Relaxed surfaces of ZrNiMg2 (Cmcm)

Miller indices refer to the conventional cell with roughly a = 3.3 Å, b = 23.9 Å, c = 4.0 Å. A slab's termination, or an adsorbate's site, needn't be the most stable one. Unless it was free, the lattice is the bulk crystal's, which may come from another functional.

A (010) slab (4 Mg, 2 Ni and 2 Zr atoms), relaxed in RPBE:
8
Lattice="3.3507 0 0 0 4.0525 0 0 0 25.1775" pbc="T T F"
Mg 0 3.039 7.503
Mg 1.675 1.013 9.15
Zr 0 3.039 11.193
Ni 1.675 1.013 11.821
Ni 1.675 3.039 13.357
Zr 0 1.013 13.985
Mg 1.675 3.039 16.028
Mg 0 1.013 17.675

A (010) slab with H added as an adsorbate (1 H, 16 Mg, 8 Ni and 8 Zr atoms), relaxed in RPBE with the first 16 atoms held:
33
Lattice="6.7014 4.0525 0 -6.7014 4.0525 0 0 0 25.1775" pbc="T T F"
Mg -3.351 3.039 6.253
Mg 0 3.039 6.253
Mg 3.351 3.039 6.253
Mg 0 7.092 6.253
Mg -1.675 1.013 7.9
Mg 1.675 1.013 7.9
Mg -1.675 5.066 7.9
Mg 1.675 5.066 7.9
Zr -3.351 3.039 9.943
Zr 0 3.039 9.943
Zr 3.351 3.039 9.943
Zr 0 7.092 9.943
Ni -1.675 1.013 10.571
Ni 1.675 1.013 10.571
Ni -1.675 5.066 10.571
Ni 1.675 5.066 10.571
Ni -5.026 3.046 12.073
Ni -1.675 3.039 12.114
Ni 1.675 3.032 12.073
Ni 5.026 3.039 12.114
Zr -0.003 5.066 12.696
Zr 3.354 5.066 12.696
Zr 0.02 1.013 12.78
Zr -3.371 5.066 12.78
Mg 1.675 3.121 14.716
Mg 1.675 7.01 14.716
Mg -1.675 3.039 14.802
Mg 5.026 3.039 14.802
Mg 0.083 1.013 16.446
Mg -3.434 5.066 16.446
Mg -0.033 5.066 16.429
Mg 3.384 5.066 16.429
H 1.675 1.013 17.499

A (010) slab with H added as an adsorbate (1 H, 16 Mg, 8 Ni and 8 Zr atoms), relaxed in RPBE with the first 16 atoms held:
33
Lattice="6.7014 4.0525 0 -6.7014 4.0525 0 0 0 25.1775" pbc="T T F"
Mg -3.351 3.039 6.253
Mg 0 3.039 6.253
Mg 3.351 3.039 6.253
Mg 0 7.092 6.253
Mg -1.675 1.013 7.9
Mg 1.675 1.013 7.9
Mg -1.675 5.066 7.9
Mg 1.675 5.066 7.9
Zr -3.351 3.039 9.943
Zr 0 3.039 9.943
Zr 3.351 3.039 9.943
Zr 0 7.092 9.943
Ni -1.675 1.013 10.571
Ni 1.675 1.013 10.571
Ni -1.675 5.066 10.571
Ni 1.675 5.066 10.571
Ni -4.994 3.039 12.117
Ni -1.707 3.039 12.117
Ni 1.648 3.039 12.107
Ni -1.648 7.092 12.107
Zr 0 1.013 12.728
Zr 3.351 5.028 12.711
Zr -3.351 5.103 12.711
Zr 0 5.066 12.728
Mg -1.661 3.039 14.779
Mg 1.668 3.039 14.78
Mg -1.668 7.092 14.78
Mg 1.661 7.092 14.779
H -3.351 3.039 15.996
Mg 3.351 5.008 16.428
Mg -3.351 5.123 16.428
Mg 0 1.013 16.466
Mg 0 5.066 16.466

A (010) slab with H added as an adsorbate (1 H, 16 Mg, 8 Ni and 8 Zr atoms), relaxed in RPBE with the first 16 atoms held:
33
Lattice="6.7014 4.0525 0 -6.7014 4.0525 0 0 0 25.1775" pbc="T T F"
Mg -3.351 3.039 6.253
Mg 0 3.039 6.253
Mg 3.351 3.039 6.253
Mg 0 7.092 6.253
Mg -1.675 1.013 7.9
Mg 1.675 1.013 7.9
Mg -1.675 5.066 7.9
Mg 1.675 5.066 7.9
Zr -3.351 3.039 9.943
Zr 0 3.039 9.943
Zr 3.351 3.039 9.943
Zr 0 7.092 9.943
Ni -1.675 1.013 10.571
Ni 1.675 1.013 10.571
Ni -1.675 5.066 10.571
Ni 1.675 5.066 10.571
Ni -5.026 3.039 12.121
Ni -1.682 3.039 12.092
Ni 1.675 3.039 12.073
Ni -1.669 7.092 12.092
Zr 0.001 1.02 12.733
Zr -3.352 5.072 12.733
Zr 0.001 5.059 12.733
Zr 3.35 5.059 12.733
Mg -1.734 3.039 14.749
Mg 1.675 3.039 14.683
Mg -1.616 7.092 14.749
Mg -5.026 3.039 14.829
Mg 0.002 1.136 16.371
Mg 0.002 4.943 16.371
Mg 3.349 4.943 16.371
Mg -3.353 5.189 16.371
H 1.675 3.039 16.695

A (010) slab with CO added as an adsorbate (1 C, 16 Mg, 8 Ni, 1 O and 8 Zr atoms), relaxed in RPBE with the first 16 atoms held:
34
Lattice="6.7014 4.0525 0 -6.7014 4.0525 0 0 0 25.1775" pbc="T T F"
Mg -3.351 3.039 6.253
Mg 0 3.039 6.253
Mg 3.351 3.039 6.253
Mg 0 7.092 6.253
Mg -1.675 1.013 7.9
Mg 1.675 1.013 7.9
Mg -1.675 5.066 7.9
Mg 1.675 5.066 7.9
Zr -3.351 3.039 9.943
Zr 0 3.039 9.943
Zr 3.351 3.039 9.943
Zr 0 7.092 9.943
Ni -1.675 1.013 10.571
Ni 1.675 1.013 10.571
Ni -1.675 5.066 10.571
Ni 1.675 5.066 10.571
Ni -5.033 3.044 12.098
Ni -1.668 3.035 12.097
Ni 1.668 3.035 12.098
Ni 5.034 3.044 12.098
Zr -3.347 5.066 12.721
Zr 0 5.065 12.709
Zr 3.347 5.066 12.721
Zr 0.001 1.013 12.768
Mg -1.684 3.066 14.766
Mg 1.683 3.066 14.766
Mg -1.682 7.067 14.767
Mg 1.681 7.066 14.768
Mg -0.005 1.017 16.347
Mg -3.35 5.067 16.41
Mg 0 5.063 16.436
Mg 3.35 5.066 16.412
C 0.07 0.988 18.555
O 0.105 0.971 19.708

A (010) slab with CO added as an adsorbate (1 C, 16 Mg, 8 Ni, 1 O and 8 Zr atoms), relaxed in RPBE with the first 16 atoms held:
34
Lattice="6.7014 4.0525 0 -6.7014 4.0525 0 0 0 25.1775" pbc="T T F"
Mg -3.351 3.039 6.253
Mg 0 3.039 6.253
Mg 3.351 3.039 6.253
Mg 0 7.092 6.253
Mg -1.675 1.013 7.9
Mg 1.675 1.013 7.9
Mg -1.675 5.066 7.9
Mg 1.675 5.066 7.9
Zr -3.351 3.039 9.943
Zr 0 3.039 9.943
Zr 3.351 3.039 9.943
Zr 0 7.092 9.943
Ni -1.675 1.013 10.571
Ni 1.675 1.013 10.571
Ni -1.675 5.066 10.571
Ni 1.675 5.066 10.571
Ni -5.027 3.042 12.061
Ni -1.711 3.037 12.145
Ni 1.675 3.036 12.1
Ni -1.641 7.09 12.145
Zr 0.011 1.031 12.734
Zr 0.011 5.049 12.712
Zr 3.338 5.049 12.712
Zr -3.363 5.083 12.734
Mg 1.672 7.043 14.596
Mg -1.516 3.048 14.842
Mg 4.859 3.047 14.841
Mg 1.673 3.085 14.81
Mg 0.029 0.791 16.498
Mg -3.39 4.841 16.502
Mg 0.072 5.324 16.538
Mg 3.268 5.327 16.537
C 1.668 6.982 16.831
O -5.033 4.067 17.58
